Relaxed structures: Fddd TiSi2(001) on Pm-3m VIr3(111)

4 cells of TiSi2(001) on 3 of VIr3(111), with [1-10] along [1-21]; the film is strained by −2.0% and −2.6% in the plane and +1.2% along its normal. The learned potential PET-MAD placed the film on the substrate, for up to three pairs of terminations. DFT then relaxed up to 6 Å on each side of the interface, with the rest of the substrate held and the rest of the film rigid, and the same atoms of each slab alone.

The interface (54 Ir, 48 Si, 24 Ti and 18 V atoms), relaxed in r2SCAN+rVV10:
144
Lattice="0 9.3072 0 -8.0603 -4.6536 0 0 0 38.4" pbc="T T F"
Ir -8.058 -3.068 7.331
Ir -6.745 -0.794 7.33
Ir -4 -0.795 7.332
Ir -5.371 1.585 7.331
Ir -6.687 3.859 7.332
Ir -4.058 3.86 7.33
Ir -1.313 3.859 7.332
Ir -2.685 6.239 7.331
Ir -1.371 8.514 7.33
V -8.059 1.549 7.391
V -2.686 1.549 7.391
V -5.372 6.202 7.391
V -2.69 -1.55 9.37
V -5.376 3.103 9.37
V -0.003 3.103 9.37
Ir -6.722 -3.88 9.465
Ir -5.374 -1.546 9.465
Ir -6.714 0.774 9.463
Ir -4.036 0.774 9.465
Ir -1.341 0.774 9.463
Ir -2.687 3.108 9.465
Ir -4.027 5.427 9.463
Ir -1.349 5.428 9.465
Ir 0 7.762 9.465
Ir -6.715 -2.33 11.66
Ir -4.034 -2.327 11.66
Ir -8.059 0.005 11.66
V -5.369 -0.001 11.713
Ir -2.686 0.005 11.66
Ir -6.72 2.327 11.66
Ir -4.029 2.324 11.66
Ir -1.347 2.327 11.66
V -8.055 4.653 11.713
Ir -5.373 4.659 11.66
V -2.682 4.653 11.713
Ir -1.342 6.977 11.66
V -5.376 -3.101 13.772
V -2.69 1.556 13.766
V 0 6.211 13.772
Ir -6.716 -0.776 13.866
Ir -4.024 -0.774 13.868
Ir -1.347 -0.766 13.868
Ir -5.378 1.555 13.854
Ir -0.004 1.56 13.867
Ir -6.717 3.88 13.861
Ir -4.03 3.883 13.854
Ir -1.335 3.887 13.879
Ir -2.686 6.212 13.869
Ir -6.718 -3.867 16.043
Ir -6.724 0.794 16.046
Ir -4.039 0.794 16.038
Ir -2.7 3.113 16.049
Ir -0.004 7.763 16.046
Ir -5.365 -1.54 16.062
V -2.693 -1.533 16.066
Ir -1.343 0.799 16.071
V -5.373 3.12 16.106
V -0.006 3.114 16.065
Ir -4.042 5.434 16.052
Ir -1.343 5.448 16.083
V -5.382 0.014 18.125
V -0.011 0.016 18.123
V -2.687 4.676 18.093
Ir -6.726 -2.305 18.234
Ir -2.701 0.017 18.238
Ir -4.044 -2.31 18.279
Ir -6.71 2.344 18.252
Ir -4.053 2.343 18.273
Ir -1.354 2.334 18.305
Ir -5.388 4.651 18.299
Ir -0.011 4.671 18.298
Ir -1.351 6.998 18.339
Si -2.765 -1.555 20.223
Si -0.01 3.017 20.232
Si -6.802 -3.91 20.257
Si -6.747 0.732 20.28
Si -4.072 0.702 20.277
Si -2.761 3.05 20.274
Si -4.061 5.362 20.269
Si -0.005 7.717 20.293
Ti -5.415 3.03 20.445
Ti -5.407 -1.596 20.457
Ti -1.355 0.693 20.457
Ti -1.395 5.342 20.451
Ti -7.497 -2.829 22.467
Si -6.143 -0.452 22.546
Ti -3.466 -0.515 22.464
Ti -7.501 1.815 22.472
Si -4.814 1.774 22.523
Si -2.107 1.873 22.524
Ti -3.472 4.147 22.473
Si -0.789 4.101 22.525
Si -6.14 4.205 22.541
Si -4.814 6.426 22.514
Si -2.116 6.513 22.536
Si -0.786 8.751 22.529
Si -6.13 -2.796 24.648
Si -6.131 1.854 24.649
Si -2.103 4.186 24.65
Ti -7.492 -0.507 24.663
Si -4.819 -0.548 24.657
Si -2.104 -0.467 24.651
Ti -3.46 1.818 24.66
Si -0.794 1.778 24.654
Ti -7.493 4.142 24.666
Si -4.825 4.107 24.658
Si -0.798 6.431 24.656
Ti -3.462 6.472 24.662
Si -6.837 -1.71 26.792
Si -4.118 -1.632 26.794
Si -2.806 0.617 26.792
Ti -5.478 0.656 26.796
Si -0.088 0.695 26.794
Si -6.837 2.944 26.792
Si -4.118 3.022 26.794
Ti -1.448 2.983 26.796
Ti -5.478 5.31 26.796
Si -2.806 5.271 26.792
Si -0.088 5.349 26.794
Ti -1.448 7.637 26.796
Ti -5.478 -1.67 28.93
Si -6.849 0.636 28.935
Si -4.104 0.68 28.933
Ti -1.448 0.657 28.93
Ti -5.478 2.984 28.93
Si -2.819 2.963 28.935
Si -0.074 3.006 28.933
Si -6.849 5.29 28.935
Si -4.104 5.333 28.933
Ti -1.448 5.311 28.93
Si -2.819 7.617 28.935
Si -0.074 7.66 28.933
Si -6.171 -0.446 31.046
Si -4.782 1.762 31.042
Si -2.141 1.881 31.046
Si -0.751 4.089 31.042
Si -6.171 4.207 31.046
Si -4.782 6.416 31.042
Si -2.141 6.534 31.046
Si -0.751 8.742 31.042
Ti -7.493 -2.834 31.121
Ti -3.463 -0.507 31.121
Ti -7.493 1.82 31.121
Ti -3.463 4.146 31.121

The strained slab of Fddd TiSi2(001) alone (48 Si and 24 Ti atoms), relaxed in r2SCAN+rVV10:
72
Lattice="0 9.3072 0 -8.0603 -4.6536 0 0 0 24" pbc="T T F"
Ti -5.467 -1.62 6.589
Si -6.811 0.672 6.634
Si -4.122 0.742 6.634
Ti -1.437 0.707 6.589
Ti -5.467 3.034 6.589
Si -2.781 2.999 6.634
Si -0.091 3.069 6.634
Si -6.811 5.326 6.634
Si -4.122 5.395 6.634
Ti -1.437 5.361 6.589
Si -2.781 7.653 6.634
Si -0.091 7.722 6.634
Ti -7.482 -2.783 8.779
Ti -3.452 -0.457 8.779
Si -6.114 -0.414 8.781
Si -4.82 1.827 8.78
Ti -7.482 1.87 8.779
Si -2.084 1.913 8.781
Si -6.114 4.24 8.781
Ti -3.452 4.197 8.779
Si -0.79 4.154 8.78
Si -4.82 6.481 8.78
Si -2.084 6.566 8.781
Si -0.79 8.808 8.78
Si -6.118 -2.744 10.929
Ti -7.482 -0.457 10.925
Si -4.816 -0.497 10.929
Si -2.088 -0.417 10.929
Si -0.786 1.83 10.929
Si -6.118 1.91 10.929
Ti -3.452 1.87 10.925
Ti -7.482 4.197 10.925
Si -4.816 4.156 10.929
Si -2.088 4.237 10.929
Ti -3.452 6.524 10.925
Si -0.786 6.483 10.929
Si -6.826 -1.66 13.06
Si -4.108 -1.582 13.061
Ti -5.468 0.706 13.064
Si -2.796 0.667 13.06
Si -0.078 0.745 13.061
Si -6.826 2.994 13.06
Ti -1.437 3.033 13.064
Si -4.108 3.072 13.061
Si -2.796 5.321 13.06
Ti -5.468 5.36 13.064
Si -0.078 5.398 13.061
Ti -1.437 7.686 13.064
Ti -5.468 -1.62 15.197
Si -6.839 0.686 15.203
Si -4.093 0.729 15.201
Ti -1.438 0.707 15.197
Ti -5.468 3.034 15.197
Si -2.809 3.013 15.203
Si -0.063 3.056 15.201
Si -6.839 5.34 15.203
Si -4.093 5.383 15.201
Ti -1.438 5.361 15.197
Si -2.809 7.666 15.203
Si -0.063 7.71 15.201
Si -6.161 -0.396 17.313
Si -4.771 1.812 17.31
Si -2.131 1.93 17.313
Si -0.741 4.138 17.31
Si -6.161 4.257 17.313
Si -4.771 6.465 17.31
Si -2.131 6.584 17.313
Si -0.741 8.792 17.31
Ti -7.482 -2.784 17.389
Ti -3.452 -0.458 17.389
Ti -7.482 1.869 17.389
Ti -3.452 4.196 17.389
